Relaxed surfaces of SrZn2Si2 (I4/mmm)

Miller indices refer to the conventional cell with roughly a = 4.3 Å, c = 10.3 Å. A slab's termination, or an adsorbate's site, needn't be the most stable one. Unless it was free, the lattice is the bulk crystal's, which may come from another functional.

A (103) slab (12 Si, 6 Sr and 12 Zn atoms), relaxed in r2SCAN:
30
Lattice="4.3273 0 0 -2.1636 8.24 0 0 0 30.0614" pbc="T T F"
Si 0.002 7.068 7.855
Zn 2.164 1.233 7.984
Sr 2.164 4.712 8.147
Si 0.001 2.323 8.646
Zn 2.164 7.983 8.965
Zn 0.001 6.395 10.267
Si 0.001 3.815 10.555
Sr 2.164 1.347 11.058
Si 2.165 7.196 11.449
Zn 2.164 4.678 11.626
Zn 0 2.993 12.986
Si 0.001 0.435 13.314
Sr 0 6.237 13.69
Si 2.164 3.806 14.079
Zn 2.164 1.279 14.362
Zn 2.163 7.82 15.699
Si 2.163 5.293 15.982
Sr 0 2.862 16.371
Si 2.163 0.424 16.748
Zn 0 6.106 17.076
Zn 2.163 4.422 18.435
Si 2.162 1.904 18.612
Sr 2.163 7.752 19.003
Si -0.001 5.284 19.506
Zn -0.001 2.704 19.794
Zn 2.163 1.116 21.096
Si -0.001 6.776 21.415
Sr 2.163 4.387 21.915
Zn 2.163 7.867 22.077
Si -0.002 2.031 22.206

A (112) slab (12 Si, 6 Sr and 12 Zn atoms), relaxed in r2SCAN:
30
Lattice="5.927 0 0 0 6.1197 0 0 0 29.7384" pbc="T T F"
Si 3.017 0 7.687
Sr 4.116 3.06 8.134
Zn 1.238 1.463 8.461
Zn 1.238 4.657 8.461
Si 5.198 0 8.694
Si 1.638 3.06 10.341
Zn 5.677 1.433 10.864
Zn 5.677 4.687 10.864
Sr 2.758 0 11.001
Si 3.8 3.06 11.429
Si 0.105 0 12.989
Zn 4.151 1.602 13.541
Zn 4.151 4.518 13.541
Sr 1.181 3.06 13.559
Si 2.249 0 14.121
Si 4.474 3.06 15.618
Sr 5.543 0 16.179
Zn 2.573 1.458 16.198
Zn 2.573 4.662 16.198
Si 0.691 3.06 16.749
Si 2.923 0 18.309
Sr 3.965 3.06 18.738
Zn 1.046 1.627 18.874
Zn 1.046 4.493 18.874
Si 5.085 0 19.397
Si 1.526 3.06 21.044
Zn 5.485 1.597 21.277
Zn 5.485 4.523 21.277
Sr 2.607 0 21.604
Si 3.706 3.06 22.051

A (101) slab (16 Si, 8 Sr and 16 Zn atoms), relaxed in r2SCAN:
40
Lattice="4.3273 0 0 0 11.0359 0 0 0 31.323" pbc="T T F"
Sr 0 0.089 7.905
Zn 2.164 2.396 8.764
Zn 0 7.837 8.904
Si 2.164 9.041 9.124
Si 0 3.392 9.186
Si 0 5.646 9.957
Si 2.164 0.214 10.119
Zn 2.164 6.878 10.543
Zn 0 1.451 10.822
Sr 2.164 3.828 11.692
Sr 0 9.321 11.73
Zn 0 6.147 12.524
Zn 2.164 0.64 12.686
Si 2.164 7.335 13.18
Si 0 1.838 13.28
Si 0 4.106 14.082
Si 2.164 9.577 14.094
Zn 2.164 5.296 14.696
Zn 0 10.798 14.727
Sr 0 7.603 15.621
Sr 2.164 2.163 15.702
Zn 0 4.471 16.627
Zn 2.164 10.004 16.596
Si 0 0.19 17.229
Si 2.164 5.661 17.241
Si 2.164 7.929 18.043
Si 0 2.432 18.143
Zn 0 9.127 18.637
Zn 2.164 3.62 18.799
Sr 2.164 0.446 19.593
Sr 0 5.939 19.631
Zn 2.164 8.316 20.501
Zn 0 2.889 20.78
Si 0 9.553 21.204
Si 2.164 4.121 21.366
Si 2.164 6.375 22.137
Si 0 0.726 22.199
Zn 2.164 1.93 22.419
Zn 0 7.371 22.559
Sr 2.164 9.678 23.418

A (102) slab (28 Si, 14 Sr and 28 Zn atoms), relaxed in r2SCAN:
70
Lattice="8.6546 0 0 0 13.3404 0 0 0 26.9258" pbc="T T F"
Sr 2.164 5.073 7.799
Zn 6.491 1.706 7.942
Zn 2.164 1.681 8.008
Si 2.162 12.641 8.336
Si 6.492 12.661 8.345
Si 4.33 2.845 8.445
Si 8.651 2.845 8.444
Sr 4.334 10.447 9.192
Sr 8.648 10.442 9.187
Zn 0.01 0.42 9.292
Zn 4.317 0.423 9.291
Zn 4.356 7.097 9.553
Zn 8.626 7.095 9.556
Si 4.362 4.699 9.948
Si 8.621 4.698 9.949
Si 2.164 8.1 10.174
Si 6.49 8.166 10.179
Zn 2.16 12.477 10.838
Zn 6.494 12.488 10.838
Sr 2.159 2.379 11.026
Sr 6.495 2.396 10.974
Zn 6.494 5.713 10.961
Zn 2.161 5.663 11.051
Si 2.164 10.031 11.683
Si 6.49 10.046 11.708
Si 0 0.122 11.895
Si 4.327 0.117 11.889
Zn 4.324 4.417 12.543
Zn 0.003 4.414 12.551
Zn 0.003 11.045 12.619
Zn 4.324 11.048 12.628
Sr 4.331 7.752 12.721
Sr 8.651 7.755 12.731
Si 4.33 2.006 13.377
Si 8.653 2.004 13.408
Si 2.161 5.371 13.549
Si 6.493 5.374 13.517
Sr 2.16 12.966 14.205
Sr 6.495 12.963 14.194
Zn 2.167 9.67 14.298
Zn 6.488 9.673 14.307
Zn 2.167 2.961 14.383
Zn 6.488 2.964 14.375
Si 2.164 7.261 15.037
Si 6.491 7.256 15.031
Si 0.001 10.672 15.217
Si 4.326 10.687 15.243
Zn 4.33 1.715 15.875
Sr 4.332 4.999 15.9
Zn 8.652 1.665 15.965
Sr 8.65 4.982 15.951
Zn 4.331 8.241 16.088
Zn 8.651 8.23 16.087
Si 0.001 12.553 16.747
Si 4.327 12.618 16.752
Si 2.129 2.678 16.977
Si 6.524 2.68 16.976
Zn 2.135 0.281 17.373
Zn 6.519 0.283 17.37
Zn 2.174 6.955 17.635
Zn 6.481 6.958 17.634
Sr 2.157 10.272 17.734
Sr 6.497 10.276 17.739
Si 2.161 4.532 18.481
Si 6.494 4.533 18.482
Si -0.001 8.057 18.581
Si 4.328 8.077 18.589
Zn 4.327 5.697 18.918
Zn 0 5.671 18.984
Sr 4.327 2.304 19.127
